Relaxed surfaces of ReCr3B8 (Pm)

Miller indices refer to the conventional cell with roughly a = 5.1 Å, b = 2.9 Å, c = 6.7 Å, beta = 104.5°. A slab's termination, or an adsorbate's site, needn't be the most stable one. Unless it was free, the lattice is the bulk crystal's, which may come from another functional.

A (10-1) slab (24 B, 9 Cr and 3 Re atoms), relaxed in r2SCAN with the first 12 atoms held:
36
Lattice="2.9318 0 0 0 7.3075 0 0 0 26.8154" pbc="T T F"
B 1.466 0.71 11.761
Re 0 6.287 11.839
B 1.466 4.489 11.866
B 0 4.183 12.655
B 0 0.894 12.839
Cr 1.466 2.545 12.75
B 0 6.805 14.038
B 0 3.381 14.116
Cr 1.466 5.095 14.072
B 1.466 2.992 14.875
Cr 0 1.364 14.985
B 1.466 6.979 15.055
B 1.466 6.85 7.348
Re 0 1.198 7.508
B 1.466 2.862 7.456
B 0 6.273 7.811
B 0 3.268 8.217
Cr 1.466 4.84 8.356
Cr 1.466 0.118 9.63
B 0 1.794 9.55
B 0 5.773 9.583
B 1.466 5.331 10.352
Cr 0 3.689 10.5
B 1.466 2.015 10.564
B 1.466 5.673 16.244
Re 0 3.952 16.312
B 1.466 2.165 16.397
Cr 1.466 0.208 17.208
B 0 1.807 17.197
B 0 5.879 17.315
Cr 1.466 2.798 18.436
B 0 4.432 18.64
B 0 1.281 18.938
B 1.466 4.896 19.286
Cr 0 6.457 19.288
B 1.466 0.704 19.414

A (111) slab (40 B, 15 Cr and 5 Re atoms), relaxed in r2SCAN with the first 24 atoms held:
60
Lattice="5.8635 0 0 -0.0015 7.3088 0 0 0 24.5935" pbc="T T F"
Cr 1.462 4.82 10.518
Re 4.4 4.799 10.511
B 2.916 6.543 10.456
B 0.012 6.589 10.498
B 0.017 3.093 10.583
B 2.914 3.085 10.556
B 2.934 1.708 11.76
B 5.858 1.761 11.783
Cr 1.471 0.055 11.852
Cr 4.393 0.069 11.853
B 0.007 5.723 11.952
B 2.922 5.752 11.956
B 1.45 5.367 12.706
B 4.409 5.413 12.748
B 1.448 1.909 12.806
B 4.415 1.917 12.833
Re 2.934 3.622 12.761
Cr 5.86 3.644 12.768
B 1.469 0.532 14.01
B 4.392 0.585 14.033
Cr 0.004 6.187 14.102
Cr 2.926 6.201 14.103
B 4.405 4.547 14.202
B 1.456 4.576 14.206
B 0.003 0.759 7.408
B 2.928 0.771 7.404
Cr 4.388 2.296 7.539
B 0.006 3.891 7.483
B 2.926 3.858 7.529
Cr 1.475 2.311 7.558
B 4.379 0.176 7.848
B 1.483 0.211 7.931
B 1.476 4.289 8.239
B 4.387 4.283 8.207
Re -0.001 5.936 8.359
Cr 2.933 5.95 8.4
B 1.461 2.917 9.541
B 4.401 2.866 9.52
Cr 0.015 1.24 9.631
Cr 2.917 1.229 9.624
B 1.477 6.935 9.676
B 4.383 6.968 9.671
B 5.841 0.778 15.05
Re 1.476 2.464 14.98
Cr 4.387 2.466 14.966
B 5.848 4.139 14.995
B 2.943 4.187 15.012
B 2.949 0.75 15.077
Cr 1.457 5.072 16.247
Cr 4.399 5.064 16.241
B 5.86 6.649 16.393
B 2.925 6.685 16.399
B 2.926 3.566 16.717
B 5.859 3.685 16.926
Cr 2.931 1.401 17.054
Re 5.855 1.414 17.099
B 1.469 7.092 17.116
B 4.384 7.098 17.105
B 4.383 3.023 17.222
B 1.475 3.045 17.284
